Relaxed surfaces of W2AlB2 (Cmmm)

Miller indices refer to the conventional cell with roughly a = 3.1 Å, b = 11.6 Å, c = 3.1 Å. A slab's termination, or an adsorbate's site, needn't be the most stable one. Unless it was free, the lattice is the bulk crystal's, which may come from another functional.

A (111) slab (6 Al, 12 B and 12 W atoms), relaxed in r2SCAN:
30
Lattice="4.3827 0 0 1.0797 5.872 0 0 0 26.3872" pbc="T T F"
B 1.139 3.516 7.431
Al 4.374 0.016 7.635
W 3.246 4.332 7.662
W 2.191 1.574 8.147
B 4.38 2.371 8.073
B 3.314 3.152 9.511
W 1.119 3.833 9.693
Al 3.317 5.452 10.047
W 4.43 1.24 10.262
B 2.242 1.907 10.372
B 1.148 2.71 11.671
W 3.328 3.411 11.801
Al 1.138 5.058 12.124
W 2.259 0.819 12.431
B 4.448 1.507 12.547
B 3.365 2.321 13.84
W 1.172 3.009 13.956
Al 3.373 4.642 14.264
W 0.103 0.417 14.586
B 2.283 1.118 14.716
B 1.189 1.921 16.015
W 3.383 2.588 16.125
Al 1.194 4.248 16.34
W 3.392 5.867 16.694
B 4.5 0.676 16.876
W 1.24 2.254 18.241
B 3.434 1.457 18.314
W 1.264 5.368 18.725
Al 3.44 3.812 18.753
B 2.292 0.312 18.956

A (130) slab (6 Al, 12 B and 12 W atoms), relaxed in r2SCAN:
30
Lattice="3.1216 0 0 0 7.3874 0 0 0 28.5971" pbc="T T F"
B 0 0.264 7.538
Al 0 3.838 8.214
W 1.561 6.165 8.168
W 1.561 1.543 8.439
B 0 0.109 9.303
B 0 5.696 9.799
W 1.561 4.183 10.523
Al 0 1.939 10.686
W 1.561 7.062 10.868
B 0 5.524 11.624
B 0 3.766 12.175
W 1.561 2.253 12.93
Al 0 7.386 13.114
W 1.561 5.126 13.256
B 0 3.614 14.022
B 0 1.852 14.575
W 1.561 0.34 15.341
Al 0 5.468 15.483
W 1.561 3.213 15.667
B 0 1.699 16.423
B 0 7.329 16.973
W 1.561 5.792 17.729
Al 0 3.527 17.911
W 1.561 1.283 18.074
B 0 7.157 18.798
B 0 5.357 19.294
W 1.561 3.923 20.158
Al 0 1.628 20.383
W 1.561 6.689 20.429
B 0 5.202 21.059

A (041) slab (6 Al, 12 B and 12 W atoms), relaxed in r2SCAN:
30
Lattice="3.0764 0 0 -1.5382 8.5004 0 0 0 26.0898" pbc="T T F"
B 0 6.106 7.448
Al 1.538 1.53 7.579
B 1.538 5.423 7.567
W 0 3.818 7.809
W 1.538 7.716 7.909
B 1.538 0.014 9.464
W 0 6.201 9.742
W 0 1.677 9.957
Al 1.538 3.984 9.962
B 1.538 7.796 10.216
B 1.538 2.306 11.587
W 0 8.499 11.778
Al 1.538 6.235 12.015
W 0 3.942 12.17
B 0 1.616 12.341
B 1.538 4.592 13.749
W 1.538 2.266 13.92
Al 1.538 8.473 14.075
W 0 6.209 14.312
B 0 3.902 14.503
B 1.538 6.912 15.874
Al 0 2.223 16.128
W 1.538 4.531 16.133
W 1.538 0.007 16.348
B 0 6.194 16.626
W 1.538 6.992 18.181
W 1.538 2.39 18.281
B 0 0.784 18.523
Al 0 4.678 18.511
B 1.538 0.101 18.642

A (010) slab (6 Al, 12 B and 12 W atoms), relaxed in r2SCAN:
30
Lattice="3.0764 0 0 0 6.2431 0 0 0 32.0467" pbc="T T F"
Al 0 0 7.485
W 1.538 1.574 9.05
W 1.538 4.669 9.05
B 0 3.122 9.724
B 0 0 9.766
B 1.538 0 10.75
B 1.538 3.122 10.792
W 0 1.566 11.482
W 0 4.678 11.482
Al 1.538 0 13.138
Al 1.538 3.122 13.147
W 0 1.561 14.798
W 0 4.682 14.798
B 1.538 0 15.508
B 1.538 3.122 15.511
B 0 0 16.536
B 0 3.122 16.538
W 1.538 1.56 17.249
W 1.538 4.683 17.249
Al 0 0 18.9
Al 0 3.122 18.908
W 1.538 1.556 20.565
W 1.538 4.687 20.565
B 0 0 21.255
B 0 3.122 21.296
B 1.538 0 22.323
B 1.538 3.122 22.281
W 0 1.548 22.997
W 0 4.695 22.997
Al 1.538 3.122 24.562

A (171) slab (16 Al, 32 B and 32 W atoms), relaxed in r2SCAN:
80
Lattice="8.7654 0 0 -1.2075 9.5965 0 0 0 25.2775" pbc="T T F"
Al 2.096 5.331 7.492
W 2.122 8.011 7.579
W 6.495 8.109 7.614
B -0.012 8.543 7.881
B 4.318 8.547 7.904
B 2.205 0.327 8.116
B 6.542 0.328 8.132
Al -0.105 3.462 8.627
Al 4.287 3.47 8.608
W -0.019 0.647 8.687
W 4.359 0.696 8.706
W -0.078 6.32 8.741
W 4.282 6.306 8.752
B 6.489 6.686 9.276
B 2.114 6.712 9.356
B 3.214 8.226 9.538
B 7.6 8.204 9.553
Al 2.166 1.832 9.821
Al 6.572 1.814 9.858
W 6.485 4.557 9.993
W 2.12 4.538 10.061
W 1.003 8.599 10.06
W 5.386 8.585 10.074
B -0.07 4.932 10.592
B 4.308 4.942 10.61
B 0.999 6.426 10.779
B 5.398 6.43 10.792
Al 0.014 0.028 11.313
Al 4.395 0.026 11.311
W -0.035 2.759 11.313
W 4.335 2.755 11.295
W 7.584 6.848 11.34
W 3.209 6.854 11.34
B 2.156 3.182 11.926
B 6.536 3.186 11.88
B 3.245 4.657 12.099
B 7.625 4.65 12.064
W 2.189 1.006 12.632
W 6.579 1.004 12.619
W 5.433 5.088 12.645
Al 1.01 7.849 12.634
Al 5.404 7.842 12.644
W 1.043 5.09 12.659
B -0.003 1.444 13.214
B 4.377 1.437 13.178
B 1.086 2.908 13.398
B 5.466 2.912 13.351
W 3.206 8.837 13.937
W 7.596 8.843 13.937
W 3.287 3.339 13.983
W 7.657 3.335 13.964
Al 3.227 6.069 13.967
Al 7.608 6.067 13.965
B 1.016 9.261 14.486
B 5.415 9.265 14.498
B 3.314 1.152 14.668
B 7.691 1.162 14.686
W 5.502 1.557 15.216
W 1.029 7.106 15.203
W 5.411 7.092 15.217
W 1.137 1.538 15.285
Al 1.05 4.28 15.42
Al 5.456 4.263 15.457
B 3.2 7.465 15.74
B 7.579 7.487 15.725
B 4.301 8.979 15.921
B -0.075 9.005 16.002
W 2.133 9.385 16.526
W 6.493 9.371 16.536
W 3.263 5.399 16.572
W 7.641 5.447 16.591
Al 3.334 2.625 16.67
Al 7.727 2.632 16.651
B 1.08 5.766 17.145
B 5.417 5.767 17.162
B 2.096 7.144 17.373
B 6.426 7.148 17.396
W -0.081 7.582 17.664
W 4.293 7.68 17.698
Al 5.526 0.764 17.786

A (051) slab (12 Al, 24 B and 24 W atoms), relaxed in r2SCAN with the first 23 atoms held:
60
Lattice="3.0764 0 0 0 19.4094 0 0 0 25.8243" pbc="T T F"
B 0 8.939 11.032
B 0 1.102 11.13
Al 0 5.02 11.081
W 1.538 2.779 11.487
W 0 18.221 11.603
B 1.538 0.489 11.96
Al 1.538 15.98 12.009
B 1.538 12.062 12.058
W 0 13.739 12.415
W 1.538 9.772 12.531
Al 0 7.53 12.937
B 0 11.449 12.888
B 0 3.612 12.986
W 1.538 5.289 13.343
W 0 1.322 13.458
B 1.538 2.999 13.815
B 1.538 14.572 13.914
Al 1.538 18.49 13.865
W 0 16.249 14.271
W 1.538 12.282 14.386
B 0 13.959 14.743
B 0 6.122 14.842
Al 0 10.041 14.792
Al 0 19.244 7.44
B 0 15.409 7.497
B 1.538 14.734 7.596
W 1.538 17.069 7.849
W 0 13.195 8.066
Al 1.538 10.905 8.193
B 1.538 6.995 8.409
B 0 6.32 8.543
W 0 8.632 8.74
W 1.538 4.765 8.961
Al 0 2.506 9.069
B 0 17.947 9.335
W 1.538 0.231 9.623
W 0 15.691 9.778
B 1.538 17.322 10.139
B 1.538 9.558 10.211
Al 1.538 13.501 10.205
W 0 11.246 10.538
W 1.538 7.278 10.691
W 1.538 7.79 15.171
W 0 3.814 15.344
Al 1.538 1.547 15.67
B 1.538 5.51 15.66
B 1.538 17.112 15.735
W 0 18.751 16.071
W 1.538 14.822 16.237
B 0 16.458 16.627
Al 0 12.609 16.812
W 1.538 10.319 16.898
W 0 6.452 17.128
B 0 8.764 17.307
B 1.538 8.092 17.449
Al 1.538 4.199 17.699
W 0 1.922 17.794
W 1.538 17.5 17.961
B 1.538 0.374 18.281
B 0 19.11 18.38

A (192) slab (12 Al, 24 B and 24 W atoms), relaxed in r2SCAN:
60
Lattice="6.8993 0 0 -1.4529 8.5154 0 0 0 25.5009" pbc="T T F"
Al 4.048 4.137 7.438
W 4.629 6.833 7.589
B 2.719 7.94 7.554
B 5.45 0.521 7.796
W 3.349 1.573 8.168
B 1.165 7.962 8.218
Al 1.155 3.173 8.296
W 2.004 5.869 8.33
B -0.107 6.829 8.358
W 0.693 0.438 8.692
W -0.757 4.843 9.2
Al 5.633 2.114 9.326
B 4.031 5.705 9.359
B 5.445 7.017 9.693
W 3.358 7.915 9.78
W 3.417 3.557 10.087
B 1.339 4.67 10.211
Al 2.701 0.91 10.548
B 2.685 5.861 10.514
W 0.624 6.858 10.595
W 0.653 2.68 11.102
B 5.48 3.653 11.175
Al 0.03 0.027 11.343
B -0.046 4.862 11.467
W 4.762 5.842 11.519
W 4.831 1.624 12.105
B 2.753 2.627 12.136
Al 2.689 7.476 12.331
B 4.119 3.804 12.408
W 2.058 4.801 12.425
W 2.057 0.643 13.076
B -0.003 1.64 13.093
Al -0.026 6.484 13.169
B 1.362 2.817 13.365
W 6.184 3.82 13.396
B 4.161 0.582 14.034
W 4.8 8.117 13.982
Al 4.085 5.417 14.158
B 5.535 1.791 14.326
W 3.462 2.764 14.398
W 2.038 7.101 14.906
Al 1.414 4.534 14.953
B -0.022 8.098 14.987
B 2.777 0.774 15.29
W 0.698 1.887 15.414
W -0.696 6.044 15.721
B 4.117 6.942 15.808
B -1.369 8.255 16.142
Al 5.381 3.33 16.175
W 4.872 0.601 16.301
W 3.422 5.006 16.809
B 2.769 7.13 17.143
Al 2.96 2.271 17.205
W 0.658 8.09 17.171
W 0.766 3.871 17.333
B 1.497 5.998 17.283
B 5.565 4.923 17.705
B -0.056 6.019 17.947
W 4.933 7.126 17.912
Al 0.068 1.307 18.063

A (051) slab (12 Al, 24 B and 24 W atoms), relaxed in r2SCAN:
60
Lattice="3.0764 0 0 0 19.4094 0 0 0 25.7583" pbc="T T F"
Al 1.538 0.664 7.52
W 0 2.931 7.767
B 1.538 4.461 7.907
B 1.538 16.251 7.968
B 0 15.596 8.219
W 0 17.901 8.222
Al 0 11.756 8.457
W 1.538 14.02 8.61
B 0 7.895 8.767
W 0 5.597 9.085
W 1.538 9.54 9.065
B 1.538 7.291 9.243
B 1.538 18.897 9.672
Al 1.538 3.503 9.837
W 0 1.212 9.924
W 1.538 16.64 10.228
B 0 10.478 10.538
B 0 18.276 10.507
Al 0 14.499 10.723
W 1.538 12.206 10.878
W 0 8.183 11.044
Al 1.538 5.966 11.445
B 1.538 9.853 11.351
B 1.538 1.985 11.53
W 0 3.708 11.935
W 1.538 19.147 11.977
B 0 1.386 12.345
B 0 12.969 12.47
Al 0 16.911 12.471
W 0 10.704 12.835
W 1.538 14.645 12.923
Al 1.538 8.438 13.287
B 1.538 12.38 13.288
B 1.538 4.554 13.413
W 1.538 2.232 13.824
W 0 6.202 13.781
B 0 3.954 14.228
Al 0 19.383 14.314
B 0 15.496 14.407
W 1.538 17.165 14.715
W 0 13.143 14.88
Al 1.538 10.85 15.035
B 1.538 14.871 15.22
B 1.538 7.073 15.252
W 0 8.709 15.531
W 1.538 4.728 15.835
Al 0 2.437 15.921
B 0 6.452 16.086
B 0 18.058 16.515
W 1.538 0.342 16.674
W 0 15.809 16.694
B 1.538 17.454 16.991
W 0 11.329 17.148
Al 1.538 13.593 17.302
W 1.538 7.448 17.536
B 1.538 9.753 17.54
B 0 9.098 17.79
B 0 1.479 17.852
W 1.538 3.009 17.992
Al 0 5.276 18.238

A (081) slab (9 Al, 18 B and 18 W atoms), relaxed in r2SCAN:
45
Lattice="3.0764 0 0 -1.5382 13.7545 0 0 0 26.1501" pbc="T T F"
B 0 12.242 7.505
W 0 0.143 7.571
B 1.538 11.613 7.788
Al 1.538 5.113 7.872
W 0 10.179 8.555
B 1.538 1.405 8.662
W 0 3.095 8.709
Al 1.538 7.976 8.901
B 0 0.956 9.687
W 0 13.055 9.684
B 1.538 4.216 10
W 0 5.943 9.953
Al 1.538 11.034 10.564
W 1.538 2.09 10.929
B 0 3.808 10.907
B 1.538 7.12 11.225
W 0 8.848 11.208
Al 1.538 13.75 11.828
W 1.538 4.952 12.187
B 0 6.68 12.158
B 1.538 9.917 12.614
W 0 11.637 12.704
Al 0 2.834 13.075
W 1.538 7.785 13.446
B 0 9.505 13.536
W 1.538 0.715 13.963
B 1.538 12.742 13.992
Al 0 5.672 14.322
W 1.538 10.574 14.942
B 0 12.302 14.925
B 0 1.86 15.243
W 1.538 3.577 15.221
Al 0 8.388 15.586
B 1.538 1.452 16.15
W 1.538 13.479 16.197
B 0 4.712 16.463
W 1.538 6.367 16.466
Al 0 11.446 17.249
W 0 2.573 17.441
B 1.538 4.262 17.488
W 1.538 9.243 17.595
Al 1.538 0.554 18.278
B 0 7.809 18.362
W 0 5.524 18.579
B 1.538 7.18 18.645

A (010) slab (3 Al, 6 B and 6 W atoms), relaxed in r2SCAN with the first 5 atoms held:
15
Lattice="3.0764 0 0 0 3.1216 0 0 0 30.3878" pbc="T T F"
W 1.538 1.561 13.139
B 0 0 13.849
B 1.538 0 14.88
W 0 1.561 15.59
Al 1.538 0 17.249
W 0 1.561 7.453
B 1.538 0 8.024
B 0 0 9.105
W 1.538 1.561 9.826
Al 0 0 11.481
W 0 1.561 18.914
B 1.538 0 19.608
B 0 0 20.627
W 1.538 1.561 21.372
Al 0 0 22.983

A (061) slab (14 Al, 28 B and 28 W atoms), relaxed in r2SCAN:
70
Lattice="6.1527 0 0 -1.5382 10.999 0 0 0 26.2007" pbc="T T F"
Al 4.614 10.732 7.43
B 1.538 6.948 7.905
B 4.614 6.943 7.925
W -0.003 8.615 8.087
W 3.08 8.615 8.088
B 0.002 6.305 8.223
B 3.075 6.305 8.236
Al -0.001 2.476 8.688
Al 3.077 2.476 8.707
W 1.535 4.744 8.73
W 4.617 4.741 8.734
B 1.538 9.685 9.37
B 4.615 9.664 9.449
W 1.552 0.354 9.52
W 4.601 0.354 9.52
W 1.538 7.499 10.148
W 4.615 7.509 10.15
B 0.008 9.143 10.327
B 3.07 9.144 10.328
Al 0.003 5.433 10.806
Al 3.073 5.435 10.807
B -0.001 1.425 10.91
B 3.077 1.435 10.931
W 1.539 3.185 11.119
W 4.614 3.189 11.112
W 1.538 10.18 11.653
W 4.615 10.177 11.656
B 1.536 0.912 11.798
B 4.617 0.912 11.798
Al 3.066 7.974 12.35
Al 0.011 7.975 12.351
B 0 4.061 12.667
B 3.077 4.063 12.667
W 1.537 5.754 12.98
W 4.615 5.761 12.985
W 0 1.844 13.216
W 3.077 1.851 13.221
B 1.538 3.542 13.534
B 4.615 3.544 13.534
Al 0.01 10.63 13.851
Al 3.066 10.629 13.85
B -0.002 6.693 14.402
B 3.078 6.693 14.403
W 1.538 8.424 14.547
W 4.614 8.428 14.545
W 0 4.416 15.089
W 3.075 4.42 15.082
B 1.537 6.17 15.27
B 4.615 6.18 15.291
Al 1.542 2.17 15.394
Al 4.611 2.172 15.395
B 0.007 9.46 15.873
B 3.069 9.461 15.873
W 0 0.096 16.051
W 3.076 0.106 16.052
W 0.014 7.251 16.681
W 3.063 7.251 16.681
B 1.538 8.919 16.831
B 4.614 8.94 16.752
W -0.003 2.864 17.466
W 3.079 2.861 17.47
Al 1.537 5.129 17.493
Al 4.616 5.129 17.513
B 1.54 1.3 17.964
B 4.613 1.3 17.978
W -0.003 9.989 18.112
W 3.079 9.989 18.114
B 0 0.662 18.276
B 3.076 0.657 18.295
Al 4.615 7.872 18.771

A (151) slab (7 Al, 14 B and 14 W atoms), relaxed in r2SCAN:
35
Lattice="4.3827 0 0 1.0158 7.9553 0 0 0 25.1668" pbc="T T F"
W 4.341 5.793 7.58
Al 4.294 2.99 7.776
B 2.187 6.401 7.779
B 3.216 7.774 7.795
W 4.356 0.253 8.331
W 2.103 4.359 8.927
Al 2.171 1.616 9.183
B 4.316 4.769 9.509
B 1.038 6.322 9.484
W 3.216 6.768 9.927
W 4.34 2.713 10.511
Al 0.002 0.015 11.013
B 2.155 3.238 11.028
B 3.232 4.719 10.968
W 1.044 5.238 11.456
W 2.189 1.21 12.13
B 1.085 3.201 12.541
B 4.378 1.736 12.626
Al 3.239 6.447 12.583
W 3.273 3.728 13.036
W 1.051 7.655 13.711
B 3.308 1.7 14.139
B 2.23 0.218 14.198
Al 1.078 4.923 14.154
W 1.122 2.225 14.656
W 3.262 6.125 15.24
B 1.147 0.168 15.657
B 1.057 6.571 15.683
Al 3.291 3.322 15.983
W 3.359 0.579 16.24
W 1.106 4.685 16.836
Al 1.169 1.948 17.391
B 3.262 5.119 17.371
B 4.291 6.492 17.388
W 2.138 7.1 17.587
